Relaxed point defects in Ag3Cu3P2S8 (P1)

Each is one defect in a periodic cell, named by the atoms that it adds and removes. Nearby atoms may have rearranged, and its site needn't be the most stable one. Unless it was free, the lattice is the bulk crystal's, which may come from another functional.

V in place of one Ag atom (Ag11Cu12P8S32V, charge +4, atomic moments summing to 1.8 μB), loosely relaxed in r2SCAN:
64
Lattice="6.2533 -6.3033 7.7084 -6.1558 6.42 7.7004 -6.269 -6.31 7.7058" pbc="T T T"
S -0.851 -1.071 2.17
P -0.045 -0.199 3.852
S -0.878 -0.938 5.563
Ag 0.071 -3.334 5.714
Cu -3.174 -0.888 5.778
S 2.527 -3.151 6.006
S -3.757 -3.127 6.009
S -3.757 3.256 5.97
S -3.755 -6.101 7.722
S 2.488 -6.115 7.694
P -3.139 -4.1 7.728
P 3.123 -4.113 7.734
S -3.668 0.3 7.696
P -3.171 2.316 7.683
S -1.091 -4.05 7.807
S -3.961 -3.114 9.366
S 2.291 -3.132 9.369
S -3.914 3.274 9.353
Cu -3.149 -7.298 9.615
Cu 3.101 -7.267 9.601
Cu 0.032 -3.25 9.606
Cu -3.085 -0.971 9.563
Cu -6.202 3.194 9.628
Cu -6.251 -3.184 9.666
S -7.074 -1.061 9.761
S -0.804 -1.109 9.781
S -0.873 -7.477 9.853
S -0.702 -4.505 11.351
P -6.262 -0.083 11.39
P -0.061 -0.101 11.44
S -6.887 1.865 11.392
S 1.998 -6.655 11.527
P -0.091 -6.471 11.497
S -6.856 -4.407 11.493
Ag 3.107 -4.361 11.493
Ag -3.211 -4.344 11.533
S -4.206 -0.303 11.468
Ag -3.121 1.991 11.491
S -4.248 -6.697 11.561
S -7.098 -1.001 13.148
S -0.902 -0.923 13.139
S -0.861 -7.269 13.222
Ag 0.041 -9.694 13.442
Ag 0.04 -3.288 13.353
V -6.29 -3.194 13.418
Cu -3.13 -7.23 13.508
Cu -3.173 -0.858 13.454
Cu -9.41 -0.806 13.491
S -3.919 -3.067 13.717
Ag 0.072 -6.139 15.32
Ag -6.179 0.075 15.349
Ag -6.222 -6.11 15.408
S -3.717 -6.062 15.423
S -7.27 -3.816 15.441
P -3.141 -4.07 15.507
S -1.118 -3.862 15.503
S -1.1 -10.335 15.583
S -3.902 -3.048 17.123
Cu -3.119 -7.295 17.294
Cu -6.147 -3.185 17.297
S -6.881 -4.43 19.059
S -4.25 -6.675 19.213
Ag -3.171 -4.401 19.298
Ag -6.125 -6.13 22.874

V in place of one Ag atom (Ag11Cu12P8S32V, charge +2, atomic moments summing to 1.7 μB), loosely relaxed in r2SCAN:
64
Lattice="6.2533 -6.3033 7.7084 -6.1558 6.42 7.7004 -6.269 -6.31 7.7058" pbc="T T T"
S -0.863 -1.092 2.17
P -0.042 -0.206 3.84
S -0.889 -0.924 5.549
Ag 0.077 -3.312 5.73
Cu -3.184 -0.88 5.79
S -3.75 -3.129 5.996
S 2.541 -3.15 5.997
S -3.722 3.24 5.96
S -3.753 -6.098 7.714
S 2.497 -6.111 7.696
P -3.144 -4.102 7.714
P 3.115 -4.114 7.73
S -3.663 0.294 7.712
P -3.168 2.297 7.685
S -1.096 -4.046 7.809
S -3.959 -3.125 9.363
S 2.295 -3.127 9.366
S -3.904 3.273 9.351
Cu -3.16 -7.293 9.615
Cu 3.092 -7.276 9.607
Cu 0.033 -3.217 9.597
Cu -3.075 -0.986 9.576
Cu -6.19 3.18 9.607
Cu -6.257 -3.186 9.655
S -7.083 -1.068 9.765
S -0.794 -1.094 9.788
S -0.88 -7.474 9.856
S -0.685 -4.504 11.351
P -6.253 -0.094 11.383
S -6.864 1.852 11.394
S 1.987 -6.681 11.533
P -0.102 -6.465 11.5
S -6.859 -4.421 11.472
Ag 3.084 -4.381 11.472
Ag -3.199 -4.328 11.548
S -4.199 -0.32 11.468
P -0.047 -0.099 11.459
Ag -3.118 1.991 11.486
S -4.247 -6.69 11.552
S -7.091 -1.008 13.149
S -0.89 -7.26 13.225
S -0.887 -0.901 13.165
Ag 0.032 -9.661 13.432
Ag 0.07 -3.266 13.351
V -6.309 -3.219 13.406
Cu -3.167 -0.854 13.45
Cu -3.164 -7.206 13.511
Cu -9.388 -0.827 13.503
S -3.939 -3.064 13.719
Ag 0.062 -6.15 15.323
Ag -6.227 -6.133 15.408
S -3.726 -6.045 15.422
S -7.276 -3.83 15.445
Ag -6.18 0.076 15.358
P -3.154 -4.06 15.493
S -1.127 -3.86 15.488
S -1.102 -10.337 15.568
S -3.908 -3.044 17.117
Cu -3.139 -7.277 17.301
Cu -6.153 -3.177 17.293
S -6.862 -4.434 19.054
S -4.235 -6.655 19.226
Ag -3.148 -4.363 19.26
Ag -6.139 -6.172 22.985

V in place of one Ag atom (Ag11Cu12P8S32V, atomic moments summing to 1.7 μB), loosely relaxed in r2SCAN:
64
Lattice="6.2533 -6.3033 7.7084 -6.1558 6.42 7.7004 -6.269 -6.31 7.7058" pbc="T T T"
S -0.895 -1.039 2.15
P -0.097 -0.163 3.838
S -0.955 -0.967 5.514
Ag 0.082 -3.313 5.761
Cu -3.247 -0.866 5.809
S -3.797 -3.145 6.025
S 2.537 -3.143 6.001
S -3.714 3.193 6.063
S -3.752 -6.135 7.711
S 2.464 -6.071 7.717
P -3.174 -4.129 7.731
P 3.098 -4.083 7.749
S -3.824 0.243 7.716
S -1.124 -4.062 7.823
P -3.071 2.23 7.838
S -3.982 -3.15 9.38
S 2.274 -3.115 9.387
S -4.066 3.254 9.415
Cu -3.146 -0.969 9.537
Cu -3.215 -7.391 9.623
Cu 3.075 -7.242 9.604
Cu 0.001 -3.205 9.607
Cu -6.271 -3.21 9.716
Cu -6.296 3.22 9.672
S -0.908 -7.496 9.827
S -7.089 -1.07 9.787
S -0.837 -1.082 9.767
S -0.711 -4.505 11.367
P -6.29 -0.094 11.425
P -0.058 -0.072 11.418
S -6.898 1.852 11.438
Ag -3.146 2.004 11.422
S 1.943 -6.701 11.524
P -0.142 -6.474 11.469
S -6.96 -4.425 11.503
S -4.216 -0.338 11.48
S -4.29 -6.681 11.559
Ag 2.983 -4.368 11.585
Ag -3.262 -4.344 11.567
S -7.088 -1.043 13.126
S -0.878 -0.852 13.138
S -0.937 -7.299 13.174
V -5.94 -3.168 13.244
Ag -0.015 -9.719 13.385
Ag 0.119 -3.245 13.366
Cu -3.199 -7.178 13.512
Cu -9.383 -0.923 13.523
Cu -3.137 -0.698 13.462
S -3.638 -2.994 13.718
S -6.652 -3.745 15.18
Ag -6.255 -6.214 15.345
Ag -0.028 -6.216 15.278
Ag -6.218 0.04 15.307
S -3.674 -6.024 15.438
P -3.053 -4.042 15.498
S -1.018 -3.886 15.516
S -1.121 -10.294 15.58
Cu -6.037 -3.119 17.223
S -3.78 -3.045 17.157
Cu -3.136 -7.264 17.329
S -6.866 -4.409 18.944
S -4.254 -6.667 19.233
Ag -3.168 -4.399 19.331
Ag -6.143 -6.138 22.976

V in place of one Ag atom (Ag11Cu12P8S32V, charge -2), relaxed in r2SCAN:
64
Lattice="6.2533 -6.3033 7.7084 -6.1558 6.42 7.7004 -6.269 -6.31 7.7058" pbc="T T T"
S -0.811 -1.449 2.271
P -0.097 -0.096 3.754
S -0.814 -1.039 5.502
Ag 0.124 -3.407 5.611
Cu -3.082 -0.983 5.66
S -3.792 -3.215 5.965
S -3.875 3.215 5.985
S 2.572 -3.138 6.071
Ag -6.013 0.293 7.507
S -3.526 0.268 7.588
P -3.042 2.284 7.604
S 2.535 -6.172 7.666
P 3.143 -4.183 7.758
P -3.231 -4.079 7.758
S -1.184 -3.864 7.794
S -4.006 -5.998 7.943
Ag 0.095 -6.079 8.079
S -3.842 3.226 9.284
S 2.301 -3.182 9.36
S -3.996 -3.04 9.376
Cu -6.271 -3.083 9.501
Cu -2.948 -1.005 9.479
S -6.994 -0.933 9.503
Cu 3.175 -7.466 9.562
Cu 0.043 -3.371 9.649
Cu -3.168 -7.358 9.683
S -0.686 -1.153 9.758
Cu -6.089 2.839 9.848
S -0.902 -7.568 9.913
S -4.025 -0.014 11.174
P -6.094 -0.447 11.346
S -0.804 -4.588 11.367
P -0.021 -0.146 11.439
S 1.983 -6.737 11.48
P -0.123 -6.531 11.524
Ag 2.987 -4.464 11.526
S -7.245 -3.513 11.538
S -6.827 1.534 11.532
Ag -3 2.266 11.534
S -4.229 -6.804 11.606
Ag -3.491 -4.37 11.665
V -6.493 -2.271 13.084
S -0.919 -0.931 13.126
Cu -3.179 -0.669 13.179
S -0.862 -7.283 13.28
S -4.376 -2.593 13.291
Ag -0.031 -9.712 13.427
Ag -0.096 -3.41 13.432
Cu -3.158 -7.155 13.586
Cu -9.71 -0.828 13.79
S -7.504 -0.597 13.955
S -7.211 -3.803 15.146
Ag -6.158 -6.153 15.267
P -3.123 -4.115 15.356
Ag -0.127 -0.285 15.477
S -1.07 -10.533 15.587
S -3.672 -6.159 15.556
S -1.063 -3.881 15.64
Cu -6.138 -3.224 17.053
S -3.886 -3.167 17.106
Cu -3.041 -7.285 17.434
S -6.769 -4.471 18.956
Ag -3.063 -4.471 19.124
S -4.232 -6.751 19.339

V in place of one Ag atom (Ag11Cu12P8S32V, charge -4), loosely relaxed in r2SCAN:
64
Lattice="6.2533 -6.3033 7.7084 -6.1558 6.42 7.7004 -6.269 -6.31 7.7058" pbc="T T T"
S -0.849 -1.424 2.181
P -0.091 -0.129 3.676
Ag -3.208 1.959 3.998
S -0.906 -1.063 5.401
Ag 0.216 -3.367 5.614
Cu -3.163 -0.892 5.672
S -3.833 -3.176 6.002
S -4.045 3.181 6.041
S 2.635 -3.101 6.131
Ag 0.11 -0.101 7.462
S 2.574 -6.166 7.622
S -3.696 0.258 7.585
P -3.013 2.297 7.67
Ag 0.119 -6.029 7.771
P 3.185 -4.176 7.799
P -3.227 -4.059 7.77
S -1.171 -3.843 7.76
S -3.913 -6.005 7.931
S -4.086 3.216 9.266
S 2.355 -3.225 9.428
S -3.953 -3.067 9.426
Cu -2.99 -0.973 9.418
Cu 3.134 -7.429 9.53
Cu 0.087 -3.326 9.594
Cu -6.228 -3.103 9.61
S -6.945 -0.945 9.585
Cu -3.17 -7.482 9.677
S -0.886 -7.526 9.805
S -0.701 -1.137 9.756
Cu -6.299 2.788 9.755
S -3.967 0.117 11.125
S -0.786 -4.581 11.287
S 1.989 -6.663 11.438
P -0.116 -6.523 11.448
P -6 -0.417 11.41
P 0.004 -0.102 11.409
Ag -3.052 2.466 11.47
S -4.236 -6.933 11.608
S -6.798 1.548 11.588
Ag -9.258 1.801 11.631
Ag -3.401 -4.568 11.684
S -7.107 -3.586 11.675
S -3.972 -2.581 13.095
S -0.861 -0.844 13.116
Cu -3.1 -0.527 13.121
S -0.86 -7.259 13.213
V -6.164 -2.523 13.262
Ag -0.076 -9.717 13.387
Ag -0.235 -3.43 13.423
Cu -3.149 -7.036 13.59
Cu -9.722 -0.924 13.811
S -7.492 -0.979 14.054
S -6.119 -3.876 15.011
Ag 0.078 -5.922 15.261
Ag -0.014 -0.231 15.444
P -3.433 -4.103 15.453
S -1.028 -10.488 15.631
S -3.642 -6.245 15.637
S -1.289 -3.85 15.568
Cu -6.058 -3.103 17.143
S -3.802 -3.17 17.356
Cu -2.964 -7.276 17.526
S -6.805 -4.44 18.895
S -4.204 -6.741 19.348

V in place of one Ag atom (Ag11Cu12P8S32V, charge -3, atomic moments summing to 0.9 μB), relaxed in r2SCAN:
64
Lattice="6.2533 -6.3033 7.7084 -6.1558 6.42 7.7004 -6.269 -6.31 7.7058" pbc="T T T"
S -0.807 -1.439 2.256
P -0.044 -0.066 3.712
S -0.804 -0.977 5.476
Ag 0.087 -3.358 5.639
Cu -3.074 -0.933 5.648
S -3.778 -3.194 5.965
S -3.933 3.2 6.016
S 2.545 -3.136 6.113
Ag -5.995 0.28 7.507
S 2.54 -6.198 7.642
S -3.503 0.27 7.601
P -3.045 2.3 7.615
P 3.138 -4.199 7.783
P -3.24 -4.053 7.767
S -1.188 -3.863 7.811
Ag 0.087 -6.13 7.969
S -4.054 -5.963 7.955
S -3.808 3.249 9.299
S 2.323 -3.231 9.41
S -4.018 -3.036 9.386
Cu 3.177 -7.48 9.533
Cu -2.955 -1.015 9.502
S -6.979 -0.906 9.508
Cu -3.152 -7.293 9.635
Cu 0.068 -3.352 9.632
Cu -6.305 -3.093 9.551
S -0.683 -1.141 9.745
Cu -6.036 2.865 9.832
S -0.894 -7.56 9.888
S -4.007 0.045 11.167
S -0.789 -4.586 11.343
P -6.072 -0.403 11.35
P -0.025 -0.152 11.437
S 1.968 -6.771 11.458
P -0.128 -6.536 11.505
S -7.29 -3.523 11.55
S -6.786 1.591 11.519
S -4.204 -6.904 11.608
Ag -3.429 -4.474 11.61
Ag -2.987 2.315 11.583
Ag 3.068 -4.591 11.651
S -4.359 -2.689 13.148
V -6.492 -2.183 13.069
S -0.945 -0.951 13.105
Cu -3.214 -0.75 13.155
S -0.868 -7.276 13.268
Ag -0.02 -9.704 13.439
Ag -0.157 -3.446 13.438
Cu -3.159 -7.156 13.616
Cu -9.792 -0.859 13.84
S -7.604 -0.51 13.889
S -7.226 -3.75 15.142
Ag -6.147 -6.08 15.244
P -3.119 -4.123 15.38
Ag -0.172 -0.292 15.444
S -1.076 -10.519 15.587
S -3.667 -6.184 15.593
S -1.049 -3.895 15.67
Cu -6.141 -3.248 17.063
S -3.883 -3.19 17.15
Cu -3.024 -7.291 17.473
S -6.767 -4.472 18.969
Ag -3.019 -4.521 19.134
S -4.242 -6.765 19.363

V in place of one Ag atom (Ag11Cu12P8S32V, charge -1, atomic moments summing to 0.9 μB), loosely relaxed in r2SCAN:
64
Lattice="6.2533 -6.3033 7.7084 -6.1558 6.42 7.7004 -6.269 -6.31 7.7058" pbc="T T T"
Ag -0.023 -0.014 0.113
S -1.046 -1.201 2.126
P -0.18 -0.201 3.769
S -1.038 -0.949 5.529
Ag 0.043 -3.219 5.695
Cu -3.273 -0.844 5.815
S 2.51 -3.083 6.014
S -3.74 3.246 6.027
S -3.786 -3.138 6.064
S 2.52 -6.146 7.63
S -3.767 -6.118 7.736
P -3.133 -4.138 7.726
P 3.096 -4.122 7.707
P -3.08 2.323 7.746
S -1.095 -4.05 7.806
Ag -6.177 0.03 7.761
S -3.691 0.318 7.76
S 2.244 -3.165 9.341
S -3.912 3.368 9.375
S -3.955 -3.131 9.471
Cu 2.955 -7.364 9.573
Cu -3.059 -7.222 9.64
Cu -0.019 -3.249 9.643
Cu -3.133 -0.956 9.621
Cu -6.177 3.203 9.593
Cu -6.218 -3.261 9.737
S -0.825 -1.112 9.837
S -0.779 -7.543 9.852
S -7.079 -1.122 9.894
V -3.067 -4.34 11.334
S -7.114 -4.548 11.358
S -0.716 -4.527 11.405
S -4.238 -0.082 11.441
S -6.91 1.915 11.38
S 1.986 -6.662 11.536
P -0.09 -6.554 11.532
Ag 2.94 -4.34 11.515
P -0.058 -0.141 11.502
P -6.316 -0.03 11.499
Ag -3.142 2.187 11.496
S -3.67 -6.388 11.621
S -3.753 -2.987 12.901
S -7.096 -0.858 13.225
S -0.85 -0.867 13.246
S -0.758 -7.369 13.279
Ag -6.174 -3.277 13.284
Cu -3.15 -0.808 13.33
Ag 0.044 -9.833 13.421
Ag 0.017 -3.27 13.487
Cu -9.377 -0.818 13.508
Cu -3.016 -7.152 13.622
Ag -6.157 -6.205 15.251
Ag -6.123 0.079 15.42
S -3.69 -6.132 15.529
P -3.156 -4.061 15.465
S -7.295 -3.889 15.483
S -1.134 -10.283 15.565
S -1.063 -4.044 15.587
S -3.885 -3.152 17.246
Cu -6.119 -3.273 17.311
Cu -3.111 -7.325 17.385
S -6.9 -4.491 19.055
S -4.247 -6.701 19.263
Ag -3.178 -4.373 19.333

V in place of one Ag atom (Ag11Cu12P8S32V, charge +1, atomic moments summing to 2.5 μB), loosely relaxed in r2SCAN:
64
Lattice="6.2533 -6.3033 7.7084 -6.1558 6.42 7.7004 -6.269 -6.31 7.7058" pbc="T T T"
S -0.869 -1.114 2.163
P -0.094 -0.177 3.834
S -0.893 -0.941 5.556
Ag 0.077 -3.309 5.754
Cu -3.185 -0.882 5.796
S -3.756 -3.138 6
S 2.54 -3.148 5.98
S -3.744 3.24 5.958
S -3.767 -6.107 7.702
S 2.478 -6.079 7.724
P -3.153 -4.112 7.719
P 3.108 -4.088 7.728
S -3.674 0.292 7.706
P -3.149 2.297 7.672
S -1.107 -4.064 7.822
S 2.276 -3.087 9.348
S -3.972 -3.126 9.362
S -3.894 3.264 9.35
Cu -3.18 -7.298 9.612
Cu 3.091 -7.283 9.61
Cu 0.013 -3.21 9.602
Cu -3.094 -0.971 9.576
Cu -6.262 -3.221 9.701
Cu -6.169 3.173 9.661
S -0.894 -7.472 9.846
S -7.069 -1.082 9.778
S -0.803 -1.084 9.787
S -0.702 -4.505 11.36
Ag 2.973 -4.394 11.443
P -6.274 -0.125 11.43
P -0.039 -0.081 11.448
S -6.853 1.832 11.427
S -4.281 -6.664 11.542
S 1.964 -6.71 11.536
P -0.121 -6.469 11.491
S -6.996 -4.466 11.454
S -4.204 -0.358 11.493
Ag -3.123 1.956 11.469
Ag -3.251 -4.309 11.573
S -7.091 -1.054 13.144
S -0.914 -7.272 13.21
S -0.863 -0.872 13.161
Ag 0.027 -9.675 13.424
V -6.114 -3.288 13.365
Ag 0.052 -3.263 13.373
Cu -3.186 -7.191 13.495
Cu -9.378 -0.835 13.489
Cu -3.122 -0.729 13.476
S -3.724 -3.002 13.762
Ag 0.063 -6.219 15.322
Ag -6.2 0.042 15.31
Ag -6.22 -6.096 15.406
S -3.709 -6.019 15.411
S -7.275 -3.791 15.377
P -3.076 -4.039 15.489
S -1.04 -3.908 15.542
S -1.114 -10.308 15.57
S -3.893 -3.053 17.113
Cu -6.152 -3.172 17.243
Cu -3.117 -7.244 17.298
S -6.857 -4.419 19.028
S -4.23 -6.649 19.219
Ag -3.135 -4.36 19.25
Ag -6.161 -6.16 23.02

V in place of one Ag atom (Ag11Cu12P8S32V, charge +3, atomic moments summing to 0.9 μB), relaxed in r2SCAN:
64
Lattice="6.2533 -6.3033 7.7084 -6.1558 6.42 7.7004 -6.269 -6.31 7.7058" pbc="T T T"
S -0.807 -1.085 2.006
P -0.034 -0.083 3.79
S -0.908 -0.975 5.407
Ag 0.096 -3.317 5.738
Cu -3.179 -0.819 5.74
S 2.584 -3.163 5.964
S -3.762 -3.101 5.966
S -3.679 3.212 5.971
V 6.098 -6.225 7.697
S -3.998 -6.077 7.704
S 2.452 -6.094 7.716
P 3.026 -4.11 7.713
P -3.199 -4.007 7.709
Ag 0.006 -0.012 7.672
S -3.69 0.264 7.698
P -3.079 2.257 7.699
S -1.166 -4.02 7.814
S -3.899 3.246 9.339
S -3.969 -3.058 9.37
S 2.322 -3.114 9.371
Cu -3.222 -7.294 9.529
Cu 3.151 -7.328 9.538
Cu -6.171 3.188 9.544
Cu -6.235 -3.199 9.6
Cu 0.03 -3.198 9.594
Cu -3.124 -0.858 9.644
S -0.932 -7.463 9.832
S -7.099 -1.088 9.829
S -0.844 -1.105 9.94
S -0.613 -4.482 11.375
S -6.899 -4.445 11.403
S -6.816 1.909 11.356
Ag -3.124 1.857 11.365
S 1.969 -6.761 11.48
S -4.248 -6.658 11.519
P -0.104 -6.465 11.469
Ag 3.069 -4.481 11.516
Ag -3.125 -4.365 11.459
P -6.314 -0.078 11.488
P 0.016 -0.033 11.488
S -4.245 -0.388 11.583
S -0.912 -7.252 13.196
S -7.177 -0.854 13.192
S -0.79 -0.809 13.336
Ag 0.097 -3.234 13.42
Ag 0.016 -9.589 13.46
Cu -3.182 -7.179 13.503
Ag -6.166 -3.163 13.456
Cu -3.071 -0.87 13.565
Cu -9.46 -0.818 13.554
S -3.695 -3.104 13.673
Ag 0.067 -6.253 15.37
S -3.763 -6.054 15.408
P -3.115 -4.06 15.41
Ag -6.231 0.084 15.378
S -1.055 -10.411 15.548
S -7.301 -4.007 15.513
S -1.073 -3.987 15.505
S -3.912 -3.056 17.052
Cu -3.121 -7.224 17.298
Cu -6.184 -3.125 17.279
S -6.848 -4.396 19.085
Ag -3.078 -4.304 19.147
S -4.202 -6.6 19.238
